Relaxed structures from a DFT study of Ta on Mo's site at the 1/2⟨111⟩ 71° mixed dislocation in Mo (Im-3m)

They can include metastable forms and reference structures, such as a clean host or a free molecule. Learned potentials proposed many of the starting structures, and made any amorphous part.

The defect in the dipole's cell (Mo608Ta), relaxed in PBEsol with the first 411 atoms held:
609
Lattice="37.2058 0 -0.4518 1.2365 31.0146 0.4354 0 0 8.1315" pbc="T T T"
Mo 25.064 1.937 -0.149
Mo 32.927 1.933 -0.083
Mo 28.993 4.07 -0.117
Mo 36.82 4.25 -0.085
Mo 21.181 4.267 -0.144
Mo 25.13 6.333 -0.12
Mo 32.86 6.316 -0.112
Mo 17.371 6.608 -0.111
Mo 28.992 8.49 -0.117
Mo 36.648 8.634 -0.127
Mo 21.357 8.67 -0.1
Mo 13.905 9.036 0.001
Mo 17.725 11.089 -0.047
Mo 14.124 13.567 0.037
Mo 17.855 15.637 0.018
Mo 10.41 11.468 0.111
Mo 10.399 15.875 0.106
Mo 6.924 9.01 0.228
Mo 6.688 13.537 0.182
Mo 22.271 30.952 0.219
Mo 3.434 6.584 0.337
Mo 3.089 11.046 0.273
Mo 30.23 30.675 0.32
Mo 3.693 2.279 0.429
Mo 7.634 4.643 0.438
Mo 38.205 30.953 0.424
Mo 7.77 0.3 0.521
Mo 15.705 0.194 0.643
Mo 11.747 2.535 0.604
Mo 19.779 2.158 0.719
Mo 15.888 4.507 0.737
Mo 11.963 6.821 0.708
Mo 27.685 1.873 0.775
Mo 35.569 2.031 0.842
Mo 31.592 4.093 0.797
Mo 23.794 4.17 0.767
Mo 27.705 6.286 0.785
Mo 35.445 6.386 0.794
Mo 19.969 6.503 0.786
Mo 31.546 8.502 0.784
Mo 23.896 8.584 0.795
Mo 16.336 8.886 0.841
Mo 20.198 10.967 0.831
Mo 16.582 13.432 0.902
Mo 5.072 28.987 0.946
Mo 9.275 9.206 1.041
Mo 12.848 11.391 0.952
Mo 9.16 13.642 1.036
Mo 12.898 15.846 0.98
Mo 16.654 17.957 0.961
Mo 9.136 18.08 1.014
Mo 5.331 20.204 1.024
Mo 12.914 20.298 0.997
Mo 16.745 22.435 0.993
Mo 9.094 22.517 1.004
Mo 5.196 24.632 0.994
Mo 12.935 24.733 1.003
Mo 16.847 26.849 1.021
Mo 9.049 26.926 0.991
Mo 12.955 29.146 1.013
Mo 5.542 11.198 1.137
Mo 5.418 15.718 1.07
Mo 20.862 28.861 1.069
Mo 24.936 30.825 1.146
Mo 6.079 6.699 1.244
Mo 1.978 8.735 1.219
Mo 2.253 4.361 1.279
Mo 32.871 30.719 1.268
Mo 2.436 0.066 1.365
Mo 6.379 2.417 1.367
Mo 36.948 28.74 1.36
Mo 10.411 0.344 1.469
Mo 10.405 4.759 1.465
Mo 18.37 0.067 1.57
Mo 22.428 2.039 1.639
Mo 14.434 2.425 1.569
Mo 30.302 1.872 1.702
Mo 26.396 4.1 1.68
Mo 34.199 4.157 1.712
Mo 18.549 4.379 1.656
Mo 30.28 6.28 1.691
Mo 22.553 6.41 1.687
Mo 14.726 6.717 1.691
Mo 26.442 8.519 1.693
Mo 34.1 8.553 1.686
Mo 18.83 8.77 1.719
Mo 22.694 10.862 1.719
Mo 15.277 11.234 1.798
Mo 19.039 13.299 1.776
Mo 19.135 17.845 1.843
Mo 11.562 9.219 1.891
Mo 11.65 13.653 1.893
Mo 7.902 15.827 1.942
Mo 15.384 15.757 1.855
Mo 11.649 18.09 1.903
Mo 15.437 20.244 1.889
Mo 7.852 20.278 1.916
Mo 19.283 22.349 1.888
Mo 3.993 22.384 1.915
Mo 11.648 22.529 1.905
Mo 7.78 24.703 1.9
Mo 15.511 24.686 1.909
Mo 3.821 26.769 1.873
Mo 19.46 26.752 1.932
Mo 11.648 26.949 1.905
Mo 7.714 29.086 1.871
Mo 15.577 29.082 1.937
Mo 7.973 11.368 1.982
Mo 4.231 13.387 2.03
Mo 4.138 17.908 1.959
Mo 23.527 28.731 1.992
Mo 0.83 6.478 2.149
Mo 4.482 8.855 2.097
Mo 0.609 10.919 2.105
Mo 27.591 30.718 2.084
Mo 1.02 2.149 2.216
Mo 4.919 4.491 2.198
Mo 8.834 6.815 2.218
Mo 35.532 30.827 2.206
Mo 5.109 0.192 2.293
Mo 9.07 2.532 2.331
Mo 13.05 0.301 2.416
Mo 17.114 2.289 2.507
Mo 13.177 4.653 2.495
Mo 25.064 1.937 2.562
Mo 32.927 1.933 2.628
Mo 28.993 4.07 2.593
Mo 36.82 4.25 2.625
Mo 21.181 4.267 2.567
Mo 25.13 6.333 2.59
Mo 32.86 6.316 2.599
Mo 17.371 6.608 2.6
Mo 28.992 8.49 2.594
Mo 36.648 8.634 2.584
Mo 21.357 8.67 2.61
Mo 13.905 9.036 2.712
Mo 17.725 11.089 2.663
Mo 14.124 13.567 2.748
Mo 17.855 15.637 2.729
Mo 2.414 28.87 2.735
Mo 10.41 11.467 2.822
Mo 10.399 15.875 2.816
Mo 6.629 18.014 2.839
Mo 14.158 18.044 2.789
Mo 17.947 20.157 2.78
Mo 10.383 20.311 2.812
Mo 6.541 22.465 2.813
Mo 14.199 22.5 2.805
Mo 18.088 24.609 2.811
Mo 10.36 24.739 2.807
Mo 6.441 26.862 2.786
Mo 14.244 26.919 2.819
Mo 10.339 29.147 2.796
Mo 6.924 9.01 2.939
Mo 6.688 13.537 2.893
Mo 18.212 28.98 2.86
Mo 22.271 30.952 2.93
Mo 3.434 6.584 3.047
Mo 3.089 11.046 2.983
Mo 30.23 30.675 3.031
Mo 3.693 2.279 3.139
Mo 7.634 4.643 3.148
Mo 38.205 30.953 3.135
Mo 7.77 0.3 3.232
Mo 11.747 2.535 3.315
Mo 15.705 0.194 3.353
Mo 19.779 2.158 3.43
Mo 15.888 4.507 3.448
Mo 11.963 6.821 3.419
Mo 27.685 1.873 3.485
Mo 31.592 4.093 3.508
Mo 23.794 4.17 3.477
Mo 27.705 6.286 3.495
Mo 35.445 6.386 3.505
Mo 19.969 6.503 3.497
Mo 31.546 8.502 3.495
Mo 23.896 8.584 3.505
Mo 20.198 10.967 3.542
Mo 35.569 2.031 3.553
Mo 16.336 8.886 3.552
Mo 16.582 13.432 3.612
Mo 12.848 11.391 3.662
Mo 9.16 13.642 3.746
Mo 12.898 15.846 3.691
Mo 16.654 17.957 3.672
Mo 9.136 18.08 3.725
Mo 5.331 20.204 3.735
Mo 12.914 20.298 3.707
Mo 16.745 22.435 3.704
Mo 9.094 22.517 3.714
Mo 5.196 24.632 3.704
Mo 12.935 24.733 3.714
Mo 16.847 26.849 3.732
Mo 9.049 26.926 3.701
Mo 5.072 28.987 3.657
Mo 12.955 29.146 3.724
Mo 9.274 9.205 3.752
Mo 5.542 11.198 3.848
Mo 5.418 15.718 3.78
Mo 20.862 28.861 3.78
Mo 1.978 8.735 3.929
Mo 24.936 30.825 3.857
Mo 2.253 4.361 3.99
Mo 6.079 6.699 3.954
Mo 32.871 30.719 3.978
Mo 2.436 0.066 4.075
Mo 6.379 2.417 4.078
Mo 36.948 28.74 4.071
Mo 10.411 0.344 4.179
Mo 10.405 4.759 4.176
Mo 18.37 0.067 4.28
Mo 22.428 2.039 4.349
Mo 14.434 2.425 4.279
Mo 30.302 1.872 4.413
Mo 26.396 4.1 4.39
Mo 34.199 4.157 4.423
Mo 18.549 4.379 4.367
Mo 30.28 6.28 4.402
Mo 22.553 6.41 4.398
Mo 14.726 6.717 4.402
Mo 26.442 8.519 4.404
Mo 34.1 8.553 4.396
Mo 18.83 8.77 4.429
Mo 22.694 10.862 4.429
Mo 15.277 11.234 4.509
Mo 19.039 13.299 4.487
Mo 11.562 9.219 4.602
Mo 11.65 13.653 4.603
Mo 15.384 15.757 4.565
Mo 19.135 17.845 4.553
Mo 11.649 18.09 4.613
Mo 15.437 20.244 4.6
Mo 7.852 20.278 4.627
Mo 19.283 22.349 4.599
Mo 3.993 22.384 4.626
Mo 11.648 22.529 4.616
Mo 7.78 24.703 4.61
Mo 15.511 24.686 4.619
Mo 3.821 26.769 4.584
Mo 19.46 26.752 4.642
Mo 11.648 26.949 4.616
Mo 7.714 29.086 4.581
Mo 15.577 29.082 4.647
Mo 7.973 11.368 4.693
Mo 4.231 13.387 4.741
Mo 7.902 15.827 4.653
Mo 4.138 17.908 4.669
Mo 23.527 28.731 4.703
Mo 4.482 8.855 4.808
Mo 0.609 10.919 4.816
Mo 27.591 30.718 4.794
Mo 1.02 2.149 4.926
Mo 4.919 4.491 4.909
Mo 0.83 6.478 4.86
Mo 8.834 6.815 4.928
Mo 35.532 30.827 4.917
Mo 5.109 0.192 5.004
Mo 9.07 2.532 5.041
Mo 13.05 0.301 5.126
Mo 17.114 2.289 5.218
Mo 13.177 4.653 5.205
Mo 25.064 1.937 5.272
Mo 32.927 1.933 5.338
Mo 28.993 4.07 5.304
Mo 36.82 4.25 5.336
Mo 21.181 4.267 5.277
Mo 25.13 6.333 5.301
Mo 32.86 6.316 5.309
Mo 17.371 6.608 5.31
Mo 28.992 8.49 5.304
Mo 36.648 8.634 5.294
Mo 21.357 8.67 5.321
Mo 13.905 9.036 5.422
Mo 17.725 11.089 5.374
Mo 17.855 15.637 5.439
Mo 2.414 28.87 5.445
Mo 10.41 11.467 5.532
Mo 14.124 13.567 5.459
Mo 10.399 15.875 5.527
Mo 14.158 18.044 5.5
Mo 17.947 20.157 5.49
Mo 10.383 20.311 5.522
Mo 6.541 22.465 5.524
Mo 14.199 22.5 5.516
Mo 18.088 24.609 5.522
Mo 10.36 24.739 5.518
Mo 6.441 26.862 5.497
Mo 14.244 26.919 5.529
Mo 10.339 29.147 5.507
Mo 6.924 9.01 5.649
Mo 6.688 13.537 5.603
Mo 6.629 18.014 5.55
Mo 18.212 28.98 5.57
Mo 22.271 30.952 5.64
Mo 3.089 11.046 5.694
Mo 30.23 30.675 5.741
Mo 3.693 2.279 5.85
Mo 3.434 6.584 5.758
Mo 38.205 30.953 5.845
Mo 7.77 0.3 5.942
Mo 7.634 4.642 5.859
Mo 11.747 2.535 6.025
Mo 15.705 0.194 6.064
Mo 19.779 2.158 6.14
Mo 11.963 6.821 6.129
Mo 27.685 1.873 6.196
Mo 31.592 4.093 6.218
Mo 23.794 4.17 6.188
Mo 15.888 4.507 6.158
Mo 27.705 6.286 6.206
Mo 35.445 6.386 6.215
Mo 19.969 6.503 6.207
Mo 31.546 8.502 6.205
Mo 23.896 8.584 6.216
Mo 35.569 2.031 6.263
Mo 16.336 8.886 6.262
Mo 20.198 10.967 6.252
Mo 16.582 13.432 6.323
Mo 12.848 11.39 6.373
Mo 12.898 15.846 6.401
Mo 16.654 17.957 6.382
Mo 9.136 18.08 6.435
Mo 5.331 20.204 6.445
Mo 12.914 20.298 6.418
Mo 16.745 22.435 6.415
Mo 9.094 22.517 6.425
Mo 5.196 24.632 6.415
Mo 12.935 24.733 6.424
Mo 16.847 26.849 6.442
Mo 9.049 26.926 6.412
Mo 5.072 28.987 6.367
Mo 12.955 29.146 6.434
Mo 9.274 9.206 6.463
Mo 9.16 13.642 6.457
Mo 5.418 15.718 6.491
Mo 20.862 28.861 6.49
Mo 1.978 8.735 6.64
Mo 5.542 11.198 6.558
Mo 24.936 30.826 6.567
Mo 2.253 4.361 6.7
Mo 6.079 6.699 6.665
Mo 32.871 30.719 6.689
Mo 2.436 0.066 6.786
Mo 6.379 2.417 6.789
Mo 36.948 28.74 6.781
Mo 10.411 0.344 6.89
Mo 10.405 4.758 6.887
Mo 18.37 0.067 6.991
Mo 14.434 2.425 6.99
Mo 30.302 1.872 7.124
Mo 22.428 2.039 7.06
Mo 26.396 4.1 7.101
Mo 34.199 4.157 7.134
Mo 18.549 4.379 7.078
Mo 30.28 6.28 7.113
Mo 22.553 6.41 7.109
Mo 14.726 6.717 7.113
Mo 26.442 8.519 7.115
Mo 34.1 8.553 7.107
Mo 18.83 8.77 7.14
Mo 22.694 10.862 7.14
Mo 15.277 11.234 7.22
Mo 19.039 13.299 7.198
Mo 11.562 9.219 7.313
Mo 11.65 13.653 7.314
Mo 15.384 15.757 7.276
Mo 19.135 17.845 7.264
Mo 11.649 18.09 7.324
Mo 15.437 20.244 7.311
Mo 7.852 20.278 7.338
Mo 19.283 22.349 7.31
Mo 3.993 22.384 7.337
Mo 11.648 22.529 7.327
Mo 7.78 24.703 7.321
Mo 15.511 24.686 7.33
Mo 3.821 26.769 7.295
Mo 11.648 26.949 7.327
Mo 7.714 29.086 7.292
Mo 7.973 11.368 7.404
Mo 7.902 15.827 7.364
Mo 4.138 17.908 7.38
Mo 19.46 26.752 7.353
Mo 23.527 28.731 7.413
Mo 15.577 29.082 7.358
Mo 4.482 8.855 7.519
Mo 0.609 10.919 7.527
Mo 4.231 13.387 7.452
Mo 27.591 30.718 7.504
Mo 1.02 2.149 7.637
Mo 4.919 4.491 7.62
Mo 0.83 6.478 7.571
Mo 8.834 6.815 7.639
Mo 35.532 30.827 7.627
Mo 5.109 0.192 7.715
Mo 13.05 0.301 7.837
Mo 9.07 2.532 7.752
Mo 17.114 2.289 7.929
Mo 13.177 4.653 7.916
Mo 14.158 18.044 8.211
Mo 17.947 20.157 8.201
Mo 10.383 20.311 8.233
Mo 6.541 22.465 8.235
Mo 14.199 22.5 8.227
Mo 18.088 24.609 8.233
Mo 10.36 24.739 8.229
Mo 6.441 26.862 8.208
Mo 14.244 26.919 8.24
Mo 2.414 28.87 8.156
Mo 10.339 29.147 8.218
Mo 6.629 18.014 8.261
Mo 18.212 28.98 8.281
Mo 36.503 13.109 -0.17
Mo 32.74 15.188 -0.151
Mo 32.789 10.74 -0.128
Mo 25.203 10.774 -0.101
Mo 28.991 12.927 -0.114
Mo 21.506 13.174 -0.054
Mo 25.256 15.261 -0.066
Mo 28.982 17.348 -0.097
Mo 21.601 17.72 0.012
Mo 25.36 19.786 -0.005
Mo 21.809 22.249 0.071
Mo 25.914 24.303 0.097
Mo 22.091 26.64 0.132
Mo 2.95 15.581 0.2
Mo 26.206 28.595 0.219
Mo 30.235 26.265 0.323
Mo 34.262 28.602 0.422
Mo 34.563 24.322 0.544
Mo 35.223 15.299 0.719
Mo 35.105 19.82 0.652
Mo 31.367 21.816 0.747
Mo 27.727 10.719 0.792
Mo 35.31 10.814 0.765
Mo 31.505 12.936 0.774
Mo 23.986 13.061 0.827
Mo 27.743 15.173 0.808
Mo 31.482 17.371 0.757
Mo 27.79 19.629 0.843
Mo 20.32 15.509 0.894
Mo 24.057 17.586 0.888
Mo 24.302 22.134 0.949
Mo 20.442 20.052 0.958
Mo 1.459 22.284 1.022
Mo 20.671 24.516 1.003
Mo 1.183 26.657 0.961
Mo 1.666 17.775 1.082
Mo 28.675 24.204 1.081
Mo 24.751 26.513 1.051
Mo 1.771 13.242 1.159
Mo 28.893 28.485 1.184
Mo 33.009 26.379 1.352
Mo 37.557 19.973 1.516
Mo 37.209 24.435 1.452
Mo 37.692 15.437 1.589
Mo 33.956 17.478 1.609
Mo 33.72 22.012 1.561
Mo 30.257 10.706 1.687
Mo 26.481 12.971 1.711
Mo 34.013 13.002 1.66
Mo 30.243 15.138 1.686
Mo 30.231 19.549 1.697
Mo 22.785 15.381 1.77
Mo 26.513 17.451 1.753
Mo 22.914 19.93 1.836
Mo 26.73 21.984 1.793
Mo 23.268 24.412 1.9
Mo 27.461 26.37 2.004
Mo 31.572 28.488 2.168
Mo 31.81 24.207 2.282
Mo 35.724 26.528 2.301
Mo 36.161 22.164 2.401
Mo 36.504 13.109 2.54
Mo 36.412 17.631 2.469
Mo 32.677 19.651 2.518
Mo 32.789 10.739 2.583
Mo 25.204 10.775 2.61
Mo 28.991 12.927 2.595
Mo 32.74 15.188 2.558
Mo 25.256 15.261 2.643
Mo 28.988 17.359 2.609
Mo 29.079 21.806 2.609
Mo 21.505 13.174 2.656
Mo 21.601 17.719 2.723
Mo 25.36 19.786 2.703
Mo 2.827 20.099 2.846
Mo 21.809 22.25 2.781
Mo 25.914 24.304 2.808
Mo 2.606 24.541 2.802
Mo 22.091 26.64 2.843
Mo 2.95 15.58 2.911
Mo 26.206 28.595 2.93
Mo 30.236 26.264 3.033
Mo 34.263 28.603 3.133
Mo 34.563 24.322 3.256
Mo 35.223 15.299 3.431
Mo 35.103 19.82 3.361
Mo 27.726 10.718 3.503
Mo 35.31 10.814 3.475
Mo 31.505 12.937 3.486
Mo 23.985 13.061 3.538
Mo 27.741 15.169 3.518
Mo 31.484 17.369 3.463
Mo 27.785 19.63 3.548
Mo 31.368 21.819 3.458
Mo 20.32 15.509 3.605
Mo 24.058 17.586 3.598
Mo 20.442 20.052 3.668
Mo 24.302 22.134 3.66
Mo 1.459 22.284 3.733
Mo 20.671 24.515 3.713
Mo 1.183 26.657 3.672
Mo 1.666 17.775 3.793
Mo 28.675 24.2 3.789
Mo 24.751 26.513 3.762
Mo 1.771 13.242 3.869
Mo 28.893 28.485 3.895
Mo 33.011 26.381 4.062
Mo 37.554 19.973 4.226
Mo 37.209 24.435 4.163
Mo 37.692 15.436 4.299
Mo 33.957 17.48 4.316
Mo 33.723 22.01 4.267
Mo 30.257 10.706 4.397
Mo 26.482 12.973 4.42
Mo 34.013 13.001 4.37
Mo 30.239 15.138 4.391
Mo 30.232 19.549 4.369
Mo 22.785 15.381 4.481
Mo 26.514 17.448 4.461
Mo 22.911 19.93 4.546
Mo 26.734 21.986 4.499
Mo 23.268 24.412 4.61
Mo 27.462 26.368 4.713
Mo 31.572 28.488 4.879
Mo 31.809 24.21 4.991
Mo 35.724 26.528 5.012
Mo 36.162 22.164 5.112
Mo 36.413 17.631 5.179
Mo 32.671 19.652 5.223
Mo 32.789 10.74 5.294
Mo 25.204 10.775 5.32
Mo 28.991 12.926 5.307
Mo 36.504 13.109 5.251
Mo 32.738 15.192 5.269
Mo 28.99 17.361 5.314
Mo 29.079 21.803 5.32
Mo 21.505 13.174 5.367
Mo 25.255 15.26 5.355
Mo 21.601 17.719 5.434
Mo 25.358 19.785 5.412
Mo 21.809 22.249 5.492
Mo 25.914 24.304 5.519
Mo 2.606 24.541 5.512
Mo 2.95 15.58 5.621
Mo 2.827 20.1 5.556
Mo 22.091 26.64 5.553
Mo 26.207 28.595 5.64
Mo 30.236 26.265 5.743
Mo 34.263 28.603 5.843
Mo 34.562 24.321 5.966
Mo 35.223 15.299 6.14
Mo 35.103 19.82 6.07
Mo 27.726 10.719 6.213
Mo 35.31 10.813 6.186
Mo 31.505 12.937 6.196
Mo 23.986 13.061 6.248
Mo 27.74 15.168 6.227
Mo 31.49 17.358 6.168
Mo 31.371 21.836 6.159
Mo 20.32 15.509 6.315
Mo 24.058 17.586 6.309
Mo 27.768 19.629 6.251
Mo 20.441 20.052 6.379
Mo 24.303 22.133 6.37
Mo 1.458 22.284 6.443
Mo 20.671 24.515 6.424
Mo 1.183 26.657 6.382
Mo 1.666 17.776 6.503
Mo 28.681 24.206 6.494
Mo 24.752 26.513 6.472
Mo 1.771 13.242 6.58
Mo 28.893 28.485 6.605
Mo 33.008 26.378 6.773
Mo 37.554 19.972 6.937
Mo 37.209 24.435 6.873
Mo 37.692 15.436 7.01
Mo 33.958 17.478 7.028
Mo 33.722 22.01 6.981
Mo 30.257 10.706 7.108
Mo 26.482 12.975 7.131
Mo 34.012 13.004 7.081
Mo 30.241 15.138 7.104
Ta 30.231 19.557 7.099
Mo 22.785 15.381 7.191
Mo 26.512 17.449 7.173
Mo 26.731 21.984 7.21
Mo 22.914 19.929 7.258
Mo 23.268 24.412 7.321
Mo 27.463 26.368 7.424
Mo 31.572 28.488 7.59
Mo 31.804 24.212 7.709
Mo 35.723 26.528 7.722
Mo 36.161 22.164 7.823
Mo 36.412 17.631 7.89
Mo 32.693 19.651 7.946
Mo 29.075 21.823 8.04
Mo 2.606 24.541 8.223
Mo 2.828 20.099 8.267
